Relaxed structures: Cmcm Ta3N5(001) on P63/mmc GaSe(0001)

4 cells of Ta3N5(001) on 6 of GaSe(0001), with [100] along [11-20]; the film is strained by −3.0% and −4.7% in the plane and +3.2% along its normal. The learned potential PET-MAD placed the film on the substrate, for up to three pairs of terminations. DFT then relaxed up to 6 Å on each side of the interface, with the rest of the substrate held and the rest of the film rigid, and the same atoms of each slab alone.

The interface (36 Ga, 100 N, 36 Se and 60 Ta atoms), relaxed in r2SCAN+rVV10:
232
Lattice="3.7575 0 0 0 19.5245 0 0 0 64" pbc="T T F"
Se 3.757 2.173 7.536
Se 1.878 5.427 7.536
Se 3.757 8.681 7.536
Se 1.878 11.935 7.536
Se 3.757 15.189 7.536
Se 1.878 18.443 7.536
Ga 1.877 1.087 8.7
Ga 3.755 4.341 8.7
Ga 1.877 7.596 8.7
Ga 3.755 10.85 8.7
Ga 1.877 14.104 8.7
Ga 3.755 17.358 8.7
Ga 1.88 1.085 11.14
Ga 0.001 4.339 11.14
Ga 1.88 7.593 11.14
Ga 0.001 10.847 11.14
Ga 1.88 14.101 11.14
Ga 0.001 17.355 11.14
Se 0 2.169 12.302
Se 1.879 5.423 12.302
Se 0 8.678 12.302
Se 1.879 11.932 12.302
Se 0 15.186 12.302
Se 1.879 18.44 12.302
Se 1.879 1.085 15.561
Se 0 4.339 15.561
Se 1.879 7.593 15.561
Se 0 10.847 15.561
Se 1.879 14.101 15.561
Se 0 17.355 15.561
Ga 0 2.169 16.721
Ga 1.879 5.423 16.721
Ga 0 8.678 16.721
Ga 1.879 11.932 16.721
Ga 0 15.186 16.721
Ga 1.879 18.44 16.721
Ga 0 2.169 19.154
Ga 1.879 5.423 19.154
Ga 0 8.678 19.154
Ga 1.879 11.932 19.154
Ga 0 15.186 19.154
Ga 1.879 18.44 19.154
Se 1.879 1.085 20.314
Se 0 4.339 20.314
Se 1.879 7.593 20.314
Se 0 10.847 20.314
Se 1.879 14.101 20.314
Se 0 17.355 20.314
Se 0 2.169 23.573
Se 1.879 5.423 23.573
Se 0 8.678 23.573
Se 1.879 11.932 23.573
Se 0 15.186 23.573
Se 1.879 18.44 23.573
Ga 1.887 1.089 24.72
Ga 3.75 4.338 24.742
Ga 1.857 7.588 24.731
Ga 3.749 10.851 24.719
Ga 1.886 14.101 24.743
Ga 0.022 17.351 24.731
Ga 1.967 1.133 27.135
Ga 3.668 10.895 27.134
Ga 3.717 4.316 27.186
Ga 1.705 7.567 27.168
Ga 1.918 14.079 27.186
Ga 0.172 17.331 27.169
Se 0.089 2.146 28.34
Se 3.549 8.707 28.27
Se 1.788 11.909 28.338
Se 2.085 18.47 28.272
Se 1.814 5.416 28.359
Se 0.064 15.18 28.36
N 2.812 3.542 30.981
N 2.81 13.305 30.981
N 1.052 8.358 31.055
N 0.814 18.12 31.055
Ta 0.931 4.053 31.284
Ta 2.923 8.913 31.263
Ta 0.934 13.816 31.283
Ta 2.701 18.675 31.263
N 2.721 0.929 31.705
N 2.901 10.691 31.705
N 0.925 5.799 31.805
N 0.939 15.561 31.806
Ta 2.801 2.308 32.988
N 0.927 3.115 33.024
Ta 1.006 7.239 33.008
N 2.885 8.043 33.047
Ta 2.822 12.071 32.988
N 0.938 12.878 33.024
Ta 0.86 17.002 33.008
N 2.738 17.805 33.047
N 2.808 1.012 34.495
N 0.963 5.9 34.514
N 2.818 10.775 34.495
N 0.906 15.663 34.514
N 2.812 3.553 34.908
N 0.961 8.44 34.921
N 2.811 13.316 34.908
N 0.905 18.203 34.921
Ta 0.934 4.095 35.134
Ta 2.837 8.971 35.14
Ta 0.931 13.857 35.134
Ta 2.786 18.733 35.14
Ta 2.812 1.875 36.367
Ta 0.934 6.756 36.367
Ta 2.812 11.637 36.367
Ta 0.934 16.518 36.367
N 0.933 2.43 36.538
N 2.812 7.311 36.538
N 0.933 12.192 36.538
N 2.812 17.073 36.538
N 2.808 0.078 37.003
N 0.929 4.959 37.003
N 2.808 9.84 37.003
N 0.929 14.721 37.003
N 2.812 2.801 38.393
Ta 0.935 3.501 38.396
N 0.934 7.682 38.393
Ta 2.814 8.382 38.396
N 2.812 12.563 38.393
Ta 0.935 13.263 38.396
N 0.934 17.444 38.393
Ta 2.814 18.144 38.396
N 2.81 0.079 39.786
N 0.932 4.96 39.786
N 2.81 9.841 39.786
N 0.932 14.723 39.786
N 0.933 2.43 40.247
N 2.812 7.311 40.247
N 0.933 12.193 40.247
N 2.812 17.074 40.247
Ta 2.813 1.874 40.416
Ta 0.934 6.755 40.416
Ta 2.813 11.637 40.416
Ta 0.934 16.518 40.416
Ta 0.932 4.108 41.677
Ta 2.811 8.99 41.677
Ta 0.932 13.871 41.677
Ta 2.811 18.752 41.677
N 2.811 3.554 41.841
N 0.932 8.435 41.841
N 2.811 13.316 41.841
N 0.932 18.197 41.841
N 2.812 1.026 42.303
N 0.933 5.907 42.303
N 2.812 10.788 42.303
N 0.933 15.669 42.303
Ta 2.811 2.482 43.694
N 0.933 3.182 43.696
Ta 0.932 7.363 43.694
N 2.812 8.063 43.696
Ta 2.811 12.244 43.694
N 0.933 12.944 43.696
Ta 0.932 17.125 43.694
N 2.812 17.826 43.696
N 2.81 1.022 45.084
N 0.931 5.903 45.084
N 2.81 10.784 45.084
N 0.931 15.665 45.084
N 2.811 3.551 45.553
N 0.932 8.432 45.553
N 2.811 13.314 45.553
N 0.932 18.195 45.553
Ta 0.932 4.108 45.717
Ta 2.811 8.989 45.717
Ta 0.932 13.87 45.717
Ta 2.811 18.751 45.717
Ta 2.812 1.875 46.971
Ta 0.934 6.756 46.971
Ta 2.812 11.637 46.971
Ta 0.934 16.518 46.971
N 0.933 2.43 47.142
N 2.812 7.311 47.142
N 0.933 12.192 47.142
N 2.812 17.073 47.142
N 2.808 0.078 47.607
N 0.929 4.959 47.607
N 2.808 9.84 47.607
N 0.929 14.721 47.607
N 2.812 2.801 48.997
Ta 0.935 3.501 49
N 0.934 7.682 48.997
Ta 2.814 8.382 49
N 2.812 12.563 48.997
Ta 0.935 13.263 49
N 0.934 17.444 48.997
Ta 2.814 18.144 49
N 2.81 0.079 50.39
N 0.932 4.96 50.39
N 2.81 9.841 50.39
N 0.932 14.723 50.39
N 0.933 2.43 50.852
N 2.812 7.311 50.852
N 0.933 12.193 50.852
N 2.812 17.074 50.852
Ta 2.813 1.874 51.021
Ta 0.934 6.755 51.021
Ta 2.813 11.637 51.021
Ta 0.934 16.518 51.021
Ta 0.932 4.087 52.266
Ta 2.811 8.969 52.266
Ta 0.932 13.85 52.266
Ta 2.811 18.731 52.266
N 2.81 3.542 52.463
N 0.932 8.423 52.463
N 2.81 13.304 52.463
N 0.932 18.185 52.463
N 2.812 1.016 52.887
N 0.933 5.897 52.887
N 2.812 10.778 52.887
N 0.933 15.659 52.887
Ta 2.813 2.323 54.404
N 0.934 3.122 54.358
Ta 0.935 7.205 54.404
N 2.813 8.003 54.358
Ta 2.813 12.086 54.404
N 0.934 12.884 54.358
Ta 0.935 16.967 54.404
N 2.813 17.766 54.358
N 2.812 0.913 55.622
N 0.933 5.794 55.622
N 2.812 10.676 55.622
N 0.933 15.557 55.622
Ta 0.935 4.033 56.116
Ta 2.814 8.914 56.116
Ta 0.935 13.795 56.116
Ta 2.814 18.676 56.116
N 2.813 3.523 56.481
N 0.934 8.404 56.481
N 2.813 13.286 56.481
N 0.934 18.167 56.481

The strained slab of Cmcm Ta3N5(001) alone (100 N and 60 Ta atoms), relaxed in r2SCAN+rVV10:
160
Lattice="3.7575 0 0 0 19.5245 0 0 0 40.32" pbc="T T F"
N 2.808 3.566 7.351
N 0.929 8.447 7.351
N 2.808 13.328 7.351
N 0.929 18.209 7.351
Ta 0.929 4.027 7.723
Ta 2.808 8.908 7.723
Ta 0.929 13.789 7.723
Ta 2.808 18.67 7.723
N 2.808 0.933 8.188
N 0.929 5.814 8.188
N 2.808 10.695 8.188
N 0.929 15.576 8.188
Ta 2.808 2.284 9.457
N 0.929 3.115 9.468
Ta 0.929 7.165 9.457
N 2.808 7.996 9.468
Ta 2.808 12.046 9.457
N 0.929 12.878 9.468
Ta 0.929 16.927 9.457
N 2.808 17.759 9.468
N 2.809 1.008 10.972
N 0.93 5.89 10.972
N 2.809 10.771 10.972
N 0.93 15.652 10.972
N 2.808 3.554 11.378
N 0.929 8.435 11.378
N 2.808 13.316 11.378
N 0.929 18.197 11.378
Ta 0.929 4.079 11.6
Ta 2.807 8.96 11.6
Ta 0.929 13.841 11.6
Ta 2.807 18.722 11.6
Ta 2.809 1.87 12.831
Ta 0.93 6.751 12.831
Ta 2.809 11.633 12.831
Ta 0.93 16.514 12.831
N 0.93 2.425 13.003
N 2.808 7.306 13.003
N 0.93 12.188 13.003
N 2.808 17.069 13.003
N 2.804 0.073 13.467
N 0.925 4.955 13.467
N 2.804 9.836 13.467
N 0.925 14.717 13.467
N 2.809 2.797 14.857
Ta 0.931 3.496 14.86
N 0.93 7.678 14.857
Ta 2.81 8.377 14.86
N 2.809 12.559 14.857
Ta 0.931 13.258 14.86
N 0.93 17.44 14.857
Ta 2.81 18.14 14.86
N 2.807 0.075 16.25
N 0.928 4.956 16.25
N 2.807 9.837 16.25
N 0.928 14.718 16.25
N 0.929 2.426 16.712
N 2.808 7.307 16.712
N 0.929 12.188 16.712
N 2.808 17.069 16.712
Ta 2.809 1.87 16.881
Ta 0.93 6.751 16.881
Ta 2.809 11.632 16.881
Ta 0.93 16.513 16.881
Ta 0.928 4.104 18.142
Ta 2.807 8.985 18.142
Ta 0.928 13.866 18.142
Ta 2.807 18.747 18.142
N 2.807 3.55 18.305
N 0.929 8.431 18.305
N 2.807 13.312 18.305
N 0.929 18.193 18.305
N 2.808 1.021 18.768
N 0.929 5.902 18.768
N 2.808 10.783 18.768
N 0.929 15.665 18.768
Ta 2.807 2.478 20.158
N 0.929 3.178 20.16
Ta 0.929 7.359 20.158
N 2.808 8.059 20.16
Ta 2.807 12.24 20.158
N 0.929 12.94 20.16
Ta 0.929 17.121 20.158
N 2.808 17.821 20.16
N 2.806 1.017 21.548
N 0.927 5.898 21.548
N 2.806 10.78 21.548
N 0.927 15.661 21.548
N 2.807 3.547 22.017
N 0.929 8.428 22.017
N 2.807 13.309 22.017
N 0.929 18.19 22.017
Ta 0.928 4.104 22.182
Ta 2.807 8.985 22.182
Ta 0.928 13.866 22.182
Ta 2.807 18.747 22.182
Ta 2.809 1.87 23.436
Ta 0.93 6.751 23.436
Ta 2.809 11.633 23.436
Ta 0.93 16.514 23.436
N 0.93 2.425 23.607
N 2.808 7.306 23.607
N 0.93 12.188 23.607
N 2.808 17.069 23.607
N 2.804 0.073 24.071
N 0.925 4.955 24.071
N 2.804 9.836 24.071
N 0.925 14.717 24.071
N 2.809 2.797 25.462
Ta 0.931 3.496 25.464
N 0.93 7.678 25.462
Ta 2.81 8.377 25.464
N 2.809 12.559 25.462
Ta 0.931 13.258 25.464
N 0.93 17.44 25.462
Ta 2.81 18.14 25.464
N 2.807 0.075 26.854
N 0.928 4.956 26.854
N 2.807 9.837 26.854
N 0.928 14.718 26.854
N 0.929 2.426 27.316
N 2.808 7.307 27.316
N 0.929 12.188 27.316
N 2.808 17.069 27.316
Ta 2.809 1.87 27.485
Ta 0.93 6.751 27.485
Ta 2.809 11.632 27.485
Ta 0.93 16.513 27.485
Ta 0.929 4.083 28.73
Ta 2.808 8.964 28.73
Ta 0.929 13.845 28.73
Ta 2.808 18.726 28.73
N 2.807 3.538 28.927
N 0.928 8.419 28.927
N 2.807 13.3 28.927
N 0.928 18.181 28.927
N 2.808 1.012 29.352
N 0.929 5.893 29.352
N 2.808 10.774 29.352
N 0.929 15.655 29.352
N 0.931 3.118 30.822
N 2.809 7.999 30.822
N 0.931 12.88 30.822
N 2.809 17.761 30.822
Ta 2.809 2.319 30.868
Ta 0.931 7.2 30.868
Ta 2.809 12.081 30.868
Ta 0.931 16.962 30.868
N 2.808 0.909 32.087
N 0.929 5.79 32.087
N 2.808 10.671 32.087
N 0.929 15.552 32.087
Ta 0.931 4.028 32.58
Ta 2.81 8.909 32.58
Ta 0.931 13.79 32.58
Ta 2.81 18.672 32.58
N 2.809 3.519 32.945
N 0.93 8.4 32.945
N 2.809 13.281 32.945
N 0.93 18.162 32.945
